Relaxed structures from a DFT study of these cases:
- a single Ru adatom on bare GaN(10-10)
- a 2-atom Ru cluster on bare GaN(10-10)
- a 3-atom Ru cluster on bare GaN(10-10)
- a 4-atom Ru cluster on bare GaN(10-10)
- a 5-atom Ru cluster on bare GaN(10-10)
- a 6-atom Ru cluster on bare GaN(10-10)

They can include metastable forms and reference structures, such as a clean host or a free molecule. Learned potentials proposed many of the starting structures, and made any amorphous part.

A slab (Ga48N48Ru5, net moment 2 μB), relaxed in r2SCAN+rVV10 with the first 48 atoms held:
101
Lattice="10.8451 0 0 -4.9375 9.0948 0 0 0 27.6" pbc="T T F"
N 8.517 0.959 2
N 0.464 2.475 2
N 3.256 3.991 2
N 6.048 5.507 2
N -2.005 7.022 2
N 0.787 8.538 2
Ga 1.319 0.9 2.248
Ga 4.111 2.416 2.248
Ga 6.903 3.932 2.248
Ga -1.15 5.448 2.248
Ga 1.642 6.964 2.248
Ga 4.434 8.479 2.248
Ga 6.825 0.746 2.797
Ga -1.228 2.262 2.797
Ga 1.564 3.778 2.797
Ga 4.356 5.293 2.797
Ga -3.697 6.809 2.797
Ga -0.904 8.325 2.797
N 3.105 0.939 2.882
N 5.898 2.455 2.882
N -2.156 3.97 2.882
N 0.637 5.486 2.882
N 3.429 7.002 2.882
N -4.624 8.518 2.882
N 7.118 0.207 4.729
N -0.935 1.723 4.729
N 1.857 3.238 4.729
N 4.649 4.754 4.729
N -3.404 6.27 4.729
N -0.612 7.786 4.729
Ga -0.011 0.02 4.779
Ga 2.781 1.536 4.779
Ga 5.573 3.052 4.779
Ga -2.48 4.567 4.779
Ga 0.312 6.083 4.779
Ga 3.105 7.599 4.779
N 1.699 0.199 5.649
Ga 8.215 1.514 5.622
N 4.491 1.715 5.649
Ga 0.162 3.03 5.622
N 7.284 3.231 5.649
Ga 2.955 4.546 5.622
N -0.77 4.747 5.649
Ga 5.747 6.062 5.622
N 2.023 6.263 5.649
Ga -2.306 7.578 5.622
N 4.815 7.778 5.649
Ga 0.486 9.093 5.622
Ga 1.371 0.762 7.471
N 8.511 0.965 7.508
Ga 4.198 2.297 7.471
N 0.457 2.476 7.476
Ga 6.987 3.8 7.506
N 3.259 3.997 7.476
Ga -1.078 5.305 7.508
N 6.047 5.515 7.508
Ga 1.722 6.825 7.508
N -2.011 7.016 7.47
Ga 4.499 8.337 7.506
N 0.795 8.54 7.471
N 3.104 0.942 8.301
Ga 6.796 0.746 8.403
Ga -1.233 2.31 8.392
N 5.883 2.472 8.4
Ga 1.537 3.828 8.364
N 8.67 4.004 8.422
Ga 4.319 5.324 8.392
N 0.62 5.516 8.38
Ga -3.68 6.834 8.403
N 3.411 7.037 8.422
Ga -0.904 8.324 8.355
N -4.631 8.54 8.4
Ga 2.763 1.569 10.061
Ga 5.65 3.096 10.248
N 1.861 3.231 10.174
N -0.584 7.734 10.164
Ga 5.817 9.074 10.248
N 7.089 0.157 10.317
N -0.923 1.713 10.275
N 4.65 4.739 10.276
Ga 0.357 6.001 10.304
N -3.346 6.267 10.317
Ga -2.427 4.524 10.363
Ga 3.112 7.531 10.363
Ga 8.132 1.629 10.893
Ga 5.696 6.195 10.893
N 1.714 0.189 10.967
N 4.492 1.697 10.967
N -0.741 4.726 11.147
N 2.025 6.227 11.147
Ga 0.183 3.093 11.193
N 7.281 3.219 11.162
Ga 2.89 4.562 11.193
Ga -2.188 7.559 11.197
N 4.826 7.774 11.162
Ga 0.437 8.984 11.197
Ru 1.959 0.602 12.781
Ru 4.012 1.716 12.781
Ru -0.999 8.499 13.408
Ru 0.973 2.484 13.558
Ru 2.97 3.568 13.558

A slab (Ga48N48Ru5, net moment 6 μB), relaxed in r2SCAN+rVV10 with the first 48 atoms held:
101
Lattice="10.8451 0 0 -4.9375 9.0948 0 0 0 27.6" pbc="T T F"
N 8.517 0.959 2
N 0.464 2.475 2
N 3.256 3.991 2
N 6.048 5.507 2
N -2.005 7.022 2
N 0.787 8.538 2
Ga 1.319 0.9 2.248
Ga 4.111 2.416 2.248
Ga 6.903 3.932 2.248
Ga -1.15 5.448 2.248
Ga 1.642 6.964 2.248
Ga 4.434 8.479 2.248
Ga 6.825 0.746 2.797
Ga -1.228 2.262 2.797
Ga 1.564 3.778 2.797
Ga 4.356 5.293 2.797
Ga -3.697 6.809 2.797
Ga -0.904 8.325 2.797
N 3.105 0.939 2.882
N 5.898 2.455 2.882
N -2.156 3.97 2.882
N 0.637 5.486 2.882
N 3.429 7.002 2.882
N -4.624 8.518 2.882
N 7.118 0.207 4.729
N -0.935 1.723 4.729
N 1.857 3.238 4.729
N 4.649 4.754 4.729
N -3.404 6.27 4.729
N -0.612 7.786 4.729
Ga -0.011 0.02 4.779
Ga 2.781 1.536 4.779
Ga 5.573 3.052 4.779
Ga -2.48 4.567 4.779
Ga 0.312 6.083 4.779
Ga 3.105 7.599 4.779
N 1.699 0.199 5.649
Ga 8.215 1.514 5.622
N 4.491 1.715 5.649
Ga 0.162 3.03 5.622
N 7.284 3.231 5.649
Ga 2.955 4.546 5.622
N -0.77 4.747 5.649
Ga 5.747 6.062 5.622
N 2.023 6.263 5.649
Ga -2.306 7.578 5.622
N 4.815 7.778 5.649
Ga 0.486 9.093 5.622
N 0.453 2.464 7.442
N 3.271 3.994 7.442
Ga 1.396 0.76 7.504
N 8.511 0.952 7.479
Ga 4.186 2.275 7.504
Ga 6.985 3.788 7.521
Ga -1.075 5.307 7.514
N 6.057 5.507 7.479
Ga 1.72 6.824 7.514
N -2.002 7.021 7.488
Ga 4.51 8.332 7.521
N 0.787 8.535 7.488
Ga -1.239 2.297 8.348
Ga 1.533 3.835 8.276
Ga 4.333 5.322 8.348
Ga 6.815 0.759 8.366
N 3.108 0.933 8.411
N 5.881 2.46 8.42
N -2.164 4.007 8.434
N 0.608 5.539 8.427
Ga -3.702 6.825 8.366
N 3.403 7.029 8.434
Ga -0.906 8.327 8.372
N -4.62 8.535 8.42
N 1.869 3.217 10.005
N 9.901 1.673 10.178
N 4.696 4.735 10.178
N 7.103 0.171 10.292
Ga 2.772 1.552 10.264
Ga 5.624 3.054 10.315
N -3.366 6.263 10.292
N -0.603 7.769 10.318
Ga 5.867 9.073 10.315
Ga -2.415 4.527 10.384
Ga 0.36 5.995 10.386
Ga 3.103 7.523 10.384
Ga 8.159 1.649 10.887
Ga 5.664 6.183 10.887
Ga 5.333 0.161 10.961
Ga 0.237 2.983 11.005
Ga 2.954 4.457 11.005
Ga -2.393 7.742 10.961
N 1.659 0.264 11.241
N 4.458 1.784 11.241
N 7.296 3.225 11.158
N -0.723 4.678 11.236
N 2.055 6.186 11.236
N 4.813 7.765 11.158
Ru 1.386 1.769 12.87
Ru 3.346 2.833 12.87
Ru 0.093 3.979 13.229
Ru 2.197 5.122 13.229
Ru 1.725 3.483 14.873

A slab (Ga48N48Ru5, net moment 2 μB), relaxed in PBEsol with the first 48 atoms held:
101
Lattice="10.8451 0 0 -4.9375 9.0948 0 0 0 27.6" pbc="T T F"
N 8.517 0.959 2
N 0.464 2.475 2
N 3.256 3.991 2
N 6.048 5.507 2
N -2.005 7.022 2
N 0.787 8.538 2
Ga 1.319 0.9 2.248
Ga 4.111 2.416 2.248
Ga 6.903 3.932 2.248
Ga -1.15 5.448 2.248
Ga 1.642 6.964 2.248
Ga 4.434 8.479 2.248
Ga 6.825 0.746 2.797
Ga -1.228 2.262 2.797
Ga 1.564 3.778 2.797
Ga 4.356 5.293 2.797
Ga -3.697 6.809 2.797
Ga -0.904 8.325 2.797
N 3.105 0.939 2.882
N 5.898 2.455 2.882
N -2.156 3.97 2.882
N 0.637 5.486 2.882
N 3.429 7.002 2.882
N -4.624 8.518 2.882
N 7.118 0.207 4.729
N -0.935 1.723 4.729
N 1.857 3.238 4.729
N 4.649 4.754 4.729
N -3.404 6.27 4.729
N -0.612 7.786 4.729
Ga -0.011 0.02 4.779
Ga 2.781 1.536 4.779
Ga 5.573 3.052 4.779
Ga -2.48 4.567 4.779
Ga 0.312 6.083 4.779
Ga 3.105 7.599 4.779
N 1.699 0.199 5.649
Ga 8.215 1.514 5.622
N 4.491 1.715 5.649
Ga 0.162 3.03 5.622
N 7.284 3.231 5.649
Ga 2.955 4.546 5.622
N -0.77 4.747 5.649
Ga 5.747 6.062 5.622
N 2.023 6.263 5.649
Ga -2.306 7.578 5.622
N 4.815 7.778 5.649
Ga 0.486 9.093 5.622
Ga 1.371 0.762 7.474
N 8.51 0.965 7.513
Ga 4.198 2.297 7.474
N 0.457 2.477 7.48
Ga 6.987 3.799 7.51
N 3.258 3.997 7.48
Ga -1.078 5.305 7.511
N 6.047 5.515 7.513
Ga 1.722 6.825 7.511
N -2.011 7.017 7.474
Ga 4.5 8.336 7.511
N 0.795 8.54 7.474
N 3.104 0.942 8.309
Ga 6.795 0.743 8.415
Ga -1.233 2.31 8.402
N 5.882 2.471 8.407
Ga 1.537 3.827 8.374
N -2.175 4.005 8.43
Ga 4.319 5.324 8.402
N 0.62 5.517 8.388
Ga -3.678 6.833 8.415
N 3.41 7.037 8.43
Ga -0.903 8.323 8.366
N -4.63 8.54 8.407
Ga 2.763 1.57 10.071
N 1.86 3.233 10.188
N -0.583 7.732 10.178
N 7.085 0.153 10.333
N -0.921 1.714 10.288
Ga 5.655 3.099 10.255
N 4.649 4.738 10.288
Ga 0.358 5.999 10.315
N -3.341 6.269 10.333
Ga 5.813 9.072 10.255
Ga -2.425 4.523 10.373
Ga 3.112 7.529 10.373
Ga 8.129 1.631 10.899
Ga 5.696 6.198 10.899
N 1.71 0.188 10.981
N 4.495 1.7 10.981
Ga 0.185 3.09 11.217
N 7.282 3.223 11.18
Ga 2.892 4.56 11.217
N -0.741 4.726 11.165
N 2.025 6.228 11.165
Ga -2.178 7.554 11.229
N 4.823 7.775 11.18
Ga 0.436 8.973 11.229
Ru 1.964 0.599 12.783
Ru 4.012 1.711 12.783
Ru -1.007 8.513 13.426
Ru 0.983 2.466 13.568
Ru 2.981 3.551 13.568

A slab (Ga48N48Ru5, net moment 2 μB), relaxed in rev-vdW-DF2 with the first 48 atoms held:
101
Lattice="10.8451 0 0 -4.9375 9.0948 0 0 0 27.6" pbc="T T F"
N 8.517 0.959 2
N 0.464 2.475 2
N 3.256 3.991 2
N 6.048 5.507 2
N -2.005 7.022 2
N 0.787 8.538 2
Ga 1.319 0.9 2.248
Ga 4.111 2.416 2.248
Ga 6.903 3.932 2.248
Ga -1.15 5.448 2.248
Ga 1.642 6.964 2.248
Ga 4.434 8.479 2.248
Ga 6.825 0.746 2.797
Ga -1.228 2.262 2.797
Ga 1.564 3.778 2.797
Ga 4.356 5.293 2.797
Ga -3.697 6.809 2.797
Ga -0.904 8.325 2.797
N 3.105 0.939 2.882
N 5.898 2.455 2.882
N -2.156 3.97 2.882
N 0.637 5.486 2.882
N 3.429 7.002 2.882
N -4.624 8.518 2.882
N 7.118 0.207 4.729
N -0.935 1.723 4.729
N 1.857 3.238 4.729
N 4.649 4.754 4.729
N -3.404 6.27 4.729
N -0.612 7.786 4.729
Ga -0.011 0.02 4.779
Ga 2.781 1.536 4.779
Ga 5.573 3.052 4.779
Ga -2.48 4.567 4.779
Ga 0.312 6.083 4.779
Ga 3.105 7.599 4.779
N 1.699 0.199 5.649
Ga 8.215 1.514 5.622
N 4.491 1.715 5.649
Ga 0.162 3.03 5.622
N 7.284 3.231 5.649
Ga 2.955 4.546 5.622
N -0.77 4.747 5.649
Ga 5.747 6.062 5.622
N 2.023 6.263 5.649
Ga -2.306 7.578 5.622
N 4.815 7.778 5.649
Ga 0.486 9.093 5.622
Ga 1.373 0.759 7.492
N 8.51 0.966 7.527
Ga 4.199 2.293 7.492
N 0.457 2.478 7.495
Ga 6.988 3.796 7.529
N 3.257 3.998 7.495
Ga -1.077 5.302 7.53
N 6.046 5.516 7.527
Ga 1.725 6.822 7.53
N -2.011 7.018 7.489
Ga 4.502 8.334 7.529
N 0.794 8.541 7.489
N 3.103 0.942 8.345
Ga 6.799 0.741 8.446
Ga -1.232 2.305 8.434
N 5.881 2.472 8.445
Ga 1.541 3.821 8.412
Ga 4.322 5.32 8.434
N 0.621 5.516 8.423
Ga -3.678 6.829 8.447
Ga -0.901 8.319 8.4
N -4.63 8.541 8.445
N 8.669 4.005 8.468
N 3.411 7.038 8.468
Ga 2.766 1.563 10.121
N 1.86 3.233 10.242
N -0.586 7.739 10.226
N -0.92 1.718 10.334
Ga 5.65 3.091 10.309
N 4.645 4.739 10.334
Ga 5.821 9.072 10.309
N 7.087 0.157 10.376
Ga -2.428 4.521 10.426
Ga 0.357 6.002 10.361
N -3.346 6.269 10.376
Ga 3.116 7.53 10.426
Ga 8.134 1.627 10.986
Ga 5.697 6.191 10.986
N 1.718 0.191 11.061
N 4.489 1.695 11.061
N -0.746 4.736 11.235
N 2.019 6.236 11.235
Ga 0.184 3.09 11.292
N 7.274 3.226 11.259
Ga 2.893 4.561 11.292
Ga -2.177 7.542 11.299
N 4.824 7.784 11.259
Ga 0.445 8.966 11.299
Ru 1.956 0.59 12.883
Ru 4.025 1.712 12.883
Ru -0.993 8.486 13.516
Ru 0.967 2.475 13.666
Ru 2.982 3.569 13.665

A slab (Ga48N48Ru5, net moment 5.5 μB), relaxed in PBEsol with the first 48 atoms held:
101
Lattice="10.8451 0 0 -4.9375 9.0948 0 0 0 27.6" pbc="T T F"
N 8.517 0.959 2
N 0.464 2.475 2
N 3.256 3.991 2
N 6.048 5.507 2
N -2.005 7.022 2
N 0.787 8.538 2
Ga 1.319 0.9 2.248
Ga 4.111 2.416 2.248
Ga 6.903 3.932 2.248
Ga -1.15 5.448 2.248
Ga 1.642 6.964 2.248
Ga 4.434 8.479 2.248
Ga 6.825 0.746 2.797
Ga -1.228 2.262 2.797
Ga 1.564 3.778 2.797
Ga 4.356 5.293 2.797
Ga -3.697 6.809 2.797
Ga -0.904 8.325 2.797
N 3.105 0.939 2.882
N 5.898 2.455 2.882
N -2.156 3.97 2.882
N 0.637 5.486 2.882
N 3.429 7.002 2.882
N -4.624 8.518 2.882
N 7.118 0.207 4.729
N -0.935 1.723 4.729
N 1.857 3.238 4.729
N 4.649 4.754 4.729
N -3.404 6.27 4.729
N -0.612 7.786 4.729
Ga -0.011 0.02 4.779
Ga 2.781 1.536 4.779
Ga 5.573 3.052 4.779
Ga -2.48 4.567 4.779
Ga 0.312 6.083 4.779
Ga 3.105 7.599 4.779
N 1.699 0.199 5.649
Ga 8.215 1.514 5.622
N 4.491 1.715 5.649
Ga 0.162 3.03 5.622
N 7.284 3.231 5.649
Ga 2.955 4.546 5.622
N -0.77 4.747 5.649
Ga 5.747 6.062 5.622
N 2.023 6.263 5.649
Ga -2.306 7.578 5.622
N 4.815 7.778 5.649
Ga 0.486 9.093 5.622
N 0.451 2.463 7.447
N 3.273 3.995 7.447
Ga 1.396 0.758 7.505
N 8.508 0.95 7.484
Ga 4.188 2.273 7.505
Ga 6.987 3.788 7.524
Ga -1.076 5.308 7.516
N 6.061 5.509 7.484
Ga 1.718 6.825 7.516
N -2.001 7.022 7.496
Ga 4.509 8.331 7.524
N 0.785 8.535 7.496
Ga -1.245 2.296 8.348
Ga 1.531 3.839 8.267
Ga 4.337 5.326 8.348
Ga 6.812 0.755 8.378
N 3.108 0.933 8.426
N 5.88 2.46 8.436
N 0.606 5.543 8.449
Ga -3.697 6.825 8.378
Ga -0.905 8.325 8.387
N -4.619 8.535 8.436
N -2.163 4.011 8.454
N 3.399 7.031 8.454
N 1.868 3.218 10.003
N 9.894 1.669 10.182
N 4.702 4.739 10.182
N 7.096 0.169 10.314
Ga 2.773 1.551 10.272
Ga 5.63 3.056 10.325
N -3.361 6.267 10.314
N -0.605 7.774 10.346
Ga 5.862 9.07 10.325
Ga -2.414 4.529 10.402
Ga 0.357 6.001 10.406
Ga 3.101 7.523 10.402
Ga 8.151 1.652 10.897
Ga 5.666 6.191 10.897
Ga 5.327 0.17 10.999
Ga 0.232 2.975 10.979
Ga 2.963 4.458 10.98
Ga -2.398 7.752 10.999
N 7.295 3.232 11.19
N 4.808 7.769 11.19
N 1.646 0.286 11.291
N 4.448 1.806 11.291
N -0.717 4.675 11.287
N 2.054 6.179 11.287
Ru 1.386 1.773 12.856
Ru 3.343 2.835 12.856
Ru 0.12 3.951 13.2
Ru 2.205 5.084 13.2
Ru 1.751 3.435 14.841

A slab (Ga48N48Ru5, net moment 5.5 μB), relaxed in rev-vdW-DF2 with the first 48 atoms held:
101
Lattice="10.8451 0 0 -4.9375 9.0948 0 0 0 27.6" pbc="T T F"
N 8.517 0.959 2
N 0.464 2.475 2
N 3.256 3.991 2
N 6.048 5.507 2
N -2.005 7.022 2
N 0.787 8.538 2
Ga 1.319 0.9 2.248
Ga 4.111 2.416 2.248
Ga 6.903 3.932 2.248
Ga -1.15 5.448 2.248
Ga 1.642 6.964 2.248
Ga 4.434 8.479 2.248
Ga 6.825 0.746 2.797
Ga -1.228 2.262 2.797
Ga 1.564 3.778 2.797
Ga 4.356 5.293 2.797
Ga -3.697 6.809 2.797
Ga -0.904 8.325 2.797
N 3.105 0.939 2.882
N 5.898 2.455 2.882
N -2.156 3.97 2.882
N 0.637 5.486 2.882
N 3.429 7.002 2.882
N -4.624 8.518 2.882
N 7.118 0.207 4.729
N -0.935 1.723 4.729
N 1.857 3.238 4.729
N 4.649 4.754 4.729
N -3.404 6.27 4.729
N -0.612 7.786 4.729
Ga -0.011 0.02 4.779
Ga 2.781 1.536 4.779
Ga 5.573 3.052 4.779
Ga -2.48 4.567 4.779
Ga 0.312 6.083 4.779
Ga 3.105 7.599 4.779
N 1.699 0.199 5.649
Ga 8.215 1.514 5.622
N 4.491 1.715 5.649
Ga 0.162 3.03 5.622
N 7.284 3.231 5.649
Ga 2.955 4.546 5.622
N -0.77 4.747 5.649
Ga 5.747 6.062 5.622
N 2.023 6.263 5.649
Ga -2.306 7.578 5.622
N 4.815 7.778 5.649
Ga 0.486 9.093 5.622
Ga 1.396 0.754 7.522
N 8.508 0.952 7.499
Ga 4.191 2.272 7.522
N 0.451 2.465 7.463
Ga 6.988 3.786 7.543
N 3.272 3.996 7.463
Ga -1.074 5.304 7.535
N 6.059 5.51 7.499
Ga 1.722 6.821 7.535
N -2.002 7.022 7.51
Ga 4.511 8.328 7.543
N 0.786 8.535 7.51
Ga 1.535 3.831 8.31
Ga 6.814 0.751 8.414
Ga -1.243 2.291 8.384
Ga 4.34 5.322 8.384
Ga -3.695 6.821 8.414
Ga -0.902 8.32 8.421
N 3.109 0.932 8.454
N 5.88 2.461 8.472
N -2.164 4.01 8.49
N 0.607 5.54 8.482
N 3.4 7.031 8.49
N -4.62 8.535 8.472
N 1.87 3.214 10.061
N 9.896 1.671 10.232
N 4.7 4.737 10.232
Ga 2.78 1.538 10.307
N 7.097 0.171 10.361
Ga 5.632 3.05 10.376
N -3.362 6.268 10.361
N -0.606 7.774 10.39
Ga 5.866 9.065 10.376
Ga -2.416 4.527 10.455
Ga 0.356 6.003 10.451
Ga 3.103 7.524 10.455
Ga 8.159 1.643 10.992
Ga 5.67 6.179 10.992
Ga 5.336 0.154 11.1
Ga 0.234 2.973 11.057
Ga 2.964 4.455 11.057
Ga -2.389 7.735 11.1
N 7.292 3.233 11.268
N -0.718 4.68 11.348
N 2.051 6.183 11.349
N 4.808 7.772 11.268
N 1.652 0.288 11.357
N 4.443 1.803 11.357
Ru 1.38 1.766 12.953
Ru 3.351 2.836 12.953
Ru 0.1 3.966 13.298
Ru 2.204 5.108 13.298
Ru 1.739 3.455 14.959

A slab (Ga48N48Ru6, net moment 2 μB), relaxed in r2SCAN+rVV10 with the first 48 atoms held:
102
Lattice="10.8451 0 0 -4.9375 9.0948 0 0 0 27.6" pbc="T T F"
N 8.517 0.959 2
N 0.464 2.475 2
N 3.256 3.991 2
N 6.048 5.507 2
N -2.005 7.022 2
N 0.787 8.538 2
Ga 1.319 0.9 2.248
Ga 4.111 2.416 2.248
Ga 6.903 3.932 2.248
Ga -1.15 5.448 2.248
Ga 1.642 6.964 2.248
Ga 4.434 8.479 2.248
Ga 6.825 0.746 2.797
Ga -1.228 2.262 2.797
Ga 1.564 3.778 2.797
Ga 4.356 5.293 2.797
Ga -3.697 6.809 2.797
Ga -0.904 8.325 2.797
N 3.105 0.939 2.882
N 5.898 2.455 2.882
N -2.156 3.97 2.882
N 0.637 5.486 2.882
N 3.429 7.002 2.882
N -4.624 8.518 2.882
N 7.118 0.207 4.729
N -0.935 1.723 4.729
N 1.857 3.238 4.729
N 4.649 4.754 4.729
N -3.404 6.27 4.729
N -0.612 7.786 4.729
Ga -0.011 0.02 4.779
Ga 2.781 1.536 4.779
Ga 5.573 3.052 4.779
Ga -2.48 4.567 4.779
Ga 0.312 6.083 4.779
Ga 3.105 7.599 4.779
N 1.699 0.199 5.649
Ga 8.215 1.514 5.622
N 4.491 1.715 5.649
Ga 0.162 3.03 5.622
N 7.284 3.231 5.649
Ga 2.955 4.546 5.622
N -0.77 4.747 5.649
Ga 5.747 6.062 5.622
N 2.023 6.263 5.649
Ga -2.306 7.578 5.622
N 4.815 7.778 5.649
Ga 0.486 9.093 5.622
Ga 1.395 0.769 7.5
N 8.512 0.954 7.465
Ga 4.175 2.27 7.515
N 0.469 2.477 7.466
Ga 6.952 3.792 7.47
N 3.256 3.998 7.501
Ga -1.061 5.33 7.47
N 6.045 5.513 7.478
Ga 1.729 6.832 7.513
N -2.008 7.028 7.478
Ga 4.504 8.344 7.5
N 0.781 8.543 7.502
N 8.681 3.982 8.283
Ga 6.837 0.77 8.396
N 3.072 0.958 8.443
Ga 9.609 2.274 8.361
N 5.887 2.476 8.402
Ga 1.54 3.78 8.393
Ga 4.363 5.332 8.4
N 0.625 5.506 8.399
Ga -3.716 6.847 8.387
N 3.43 7.039 8.438
Ga -0.941 8.341 8.402
N -4.638 8.544 8.394
Ga 8.347 4.594 10.055
N -0.91 1.68 10.154
N -3.411 6.288 10.206
N 7.168 0.188 10.279
Ga 5.539 3.019 10.271
N 1.847 3.187 10.279
N 4.665 4.754 10.279
Ga 0.36 6.1 10.264
Ga 3.133 7.548 10.347
N -0.62 7.774 10.28
Ga -4.907 9.052 10.255
Ga 2.808 1.48 10.356
Ga 5.378 0.124 10.892
Ga 2.877 4.654 10.89
N 7.338 3.23 10.968
N -0.8 4.706 10.955
Ga 8.296 1.515 11.205
N 4.51 1.708 11.159
Ga 0.113 2.981 11.183
N 2.018 6.243 11.154
N 1.714 0.138 11.289
Ga 5.84 5.969 11.329
Ga -2.273 7.441 11.347
N 4.857 7.731 11.269
Ru 7.407 4.042 12.747
Ru -1.481 5.093 12.75
Ru 0.71 0.964 12.883
Ru 4.715 8.987 12.884
Ru 8.487 2.002 13.711
Ru -0.409 3.017 13.73

A slab (Ga48N48Ru6, net moment 2 μB), relaxed in r2SCAN+rVV10 with the first 48 atoms held:
102
Lattice="10.8451 0 0 -4.9375 9.0948 0 0 0 27.6" pbc="T T F"
N 8.517 0.959 2
N 0.464 2.475 2
N 3.256 3.991 2
N 6.048 5.507 2
N -2.005 7.022 2
N 0.787 8.538 2
Ga 1.319 0.9 2.248
Ga 4.111 2.416 2.248
Ga 6.903 3.932 2.248
Ga -1.15 5.448 2.248
Ga 1.642 6.964 2.248
Ga 4.434 8.479 2.248
Ga 6.825 0.746 2.797
Ga -1.228 2.262 2.797
Ga 1.564 3.778 2.797
Ga 4.356 5.293 2.797
Ga -3.697 6.809 2.797
Ga -0.904 8.325 2.797
N 3.105 0.939 2.882
N 5.898 2.455 2.882
N -2.156 3.97 2.882
N 0.637 5.486 2.882
N 3.429 7.002 2.882
N -4.624 8.518 2.882
N 7.118 0.207 4.729
N -0.935 1.723 4.729
N 1.857 3.238 4.729
N 4.649 4.754 4.729
N -3.404 6.27 4.729
N -0.612 7.786 4.729
Ga -0.011 0.02 4.779
Ga 2.781 1.536 4.779
Ga 5.573 3.052 4.779
Ga -2.48 4.567 4.779
Ga 0.312 6.083 4.779
Ga 3.105 7.599 4.779
N 1.699 0.199 5.649
Ga 8.215 1.514 5.622
N 4.491 1.715 5.649
Ga 0.162 3.03 5.622
N 7.284 3.231 5.649
Ga 2.955 4.546 5.622
N -0.77 4.747 5.649
Ga 5.747 6.062 5.622
N 2.023 6.263 5.649
Ga -2.306 7.578 5.622
N 4.815 7.778 5.649
Ga 0.486 9.093 5.622
Ga 1.404 0.768 7.513
N 8.513 0.964 7.478
Ga 4.179 2.281 7.498
N 0.458 2.479 7.501
Ga 6.979 3.801 7.498
N 3.251 3.986 7.464
Ga -1.086 5.304 7.513
N 6.055 5.508 7.464
Ga 1.693 6.825 7.471
N -2.005 7.03 7.501
Ga 4.523 8.361 7.471
N 0.785 8.544 7.478
N 3.422 7.015 8.285
Ga 6.805 0.783 8.387
N 3.107 0.975 8.437
Ga 9.581 2.277 8.399
N 5.884 2.479 8.39
Ga 1.575 3.802 8.39
N 8.658 3.989 8.437
Ga 4.349 5.308 8.356
N 0.626 5.508 8.401
Ga 7.122 6.814 8.39
Ga -0.897 8.364 8.399
N 6.208 8.539 8.401
N 4.676 4.705 10.144
Ga 3.09 7.626 10.061
N 7.108 0.225 10.207
Ga 5.607 2.99 10.246
Ga 0.029 0.031 10.27
Ga 2.802 1.483 10.342
N 9.9 1.714 10.277
N 1.906 3.218 10.271
Ga -2.446 4.521 10.342
Ga 0.281 6.056 10.27
N 7.432 6.218 10.271
N -0.599 7.789 10.277
Ga 0.117 3.158 10.886
Ga -2.388 7.685 10.887
N 2.076 6.267 10.966
N 4.782 7.736 10.967
N 1.692 0.18 11.155
Ga 3.039 4.541 11.184
N -0.749 4.742 11.155
Ga 5.705 5.988 11.185
Ga 8.252 1.372 11.341
N 4.532 1.673 11.264
N 7.297 3.174 11.263
Ga 0.586 8.985 11.342
Ru 2.127 7.072 12.752
Ru 4.079 8.132 12.753
Ru 4.425 2.839 12.902
Ru 6.377 3.901 12.9
Ru 3.259 4.993 13.621
Ru 5.203 6.049 13.621

A slab (Ga48N48Ru6, net moment 4 μB), relaxed in r2SCAN+rVV10 with the first 48 atoms held:
102
Lattice="10.8451 0 0 -4.9375 9.0948 0 0 0 27.6" pbc="T T F"
N 8.517 0.959 2
N 0.464 2.475 2
N 3.256 3.991 2
N 6.048 5.507 2
N -2.005 7.022 2
N 0.787 8.538 2
Ga 1.319 0.9 2.248
Ga 4.111 2.416 2.248
Ga 6.903 3.932 2.248
Ga -1.15 5.448 2.248
Ga 1.642 6.964 2.248
Ga 4.434 8.479 2.248
Ga 6.825 0.746 2.797
Ga -1.228 2.262 2.797
Ga 1.564 3.778 2.797
Ga 4.356 5.293 2.797
Ga -3.697 6.809 2.797
Ga -0.904 8.325 2.797
N 3.105 0.939 2.882
N 5.898 2.455 2.882
N -2.156 3.97 2.882
N 0.637 5.486 2.882
N 3.429 7.002 2.882
N -4.624 8.518 2.882
N 7.118 0.207 4.729
N -0.935 1.723 4.729
N 1.857 3.238 4.729
N 4.649 4.754 4.729
N -3.404 6.27 4.729
N -0.612 7.786 4.729
Ga -0.011 0.02 4.779
Ga 2.781 1.536 4.779
Ga 5.573 3.052 4.779
Ga -2.48 4.567 4.779
Ga 0.312 6.083 4.779
Ga 3.105 7.599 4.779
N 1.699 0.199 5.649
Ga 8.215 1.514 5.622
N 4.491 1.715 5.649
Ga 0.162 3.03 5.622
N 7.284 3.231 5.649
Ga 2.955 4.546 5.622
N -0.77 4.747 5.649
Ga 5.747 6.062 5.622
N 2.023 6.263 5.649
Ga -2.306 7.578 5.622
N 4.815 7.778 5.649
Ga 0.486 9.093 5.622
Ga 1.393 0.764 7.504
N 8.509 0.961 7.492
Ga 4.189 2.281 7.502
N 0.454 2.466 7.451
Ga 6.976 3.781 7.518
N 3.265 3.993 7.45
Ga -1.091 5.312 7.487
N 6.05 5.505 7.487
Ga 1.726 6.837 7.489
N -2.004 7.031 7.483
Ga 4.511 8.343 7.517
N 0.791 8.54 7.478
Ga 1.542 3.813 8.314
Ga 6.797 0.756 8.4
N 3.103 0.949 8.402
Ga -1.225 2.289 8.379
N 5.875 2.466 8.427
N -2.162 4.002 8.418
Ga 4.329 5.302 8.376
N 0.615 5.523 8.354
Ga -3.704 6.834 8.36
N 3.409 7.021 8.418
Ga -0.897 8.354 8.38
N -4.624 8.543 8.429
N 1.864 3.22 10.067
N -0.918 1.7 10.241
N 4.675 4.713 10.225
Ga 0.319 6.047 10.201
N 7.103 0.171 10.279
Ga 2.817 1.534 10.256
Ga 5.612 3.001 10.337
Ga 8.375 4.511 10.317
N -3.374 6.253 10.28
Ga 3.136 7.582 10.313
N -0.595 7.776 10.25
Ga 5.886 9.081 10.333
Ga 8.154 1.628 10.889
Ga 5.663 6.17 10.882
Ga -2.347 7.703 10.956
Ga 2.944 4.451 11.128
N -0.721 4.697 11.106
N 2.041 6.173 11.074
N 1.695 0.224 11.243
Ga 0.255 2.998 11.15
N 7.301 3.217 11.158
N 4.817 7.758 11.157
N 4.502 1.7 11.264
Ga 0.492 9.062 11.33
Ru 1.474 1.701 12.841
Ru 3.437 2.754 12.788
Ru -0.358 5.078 13.047
Ru 1.56 6.215 12.995
Ru 2.596 4.45 14.222
Ru 0.61 3.349 14.28
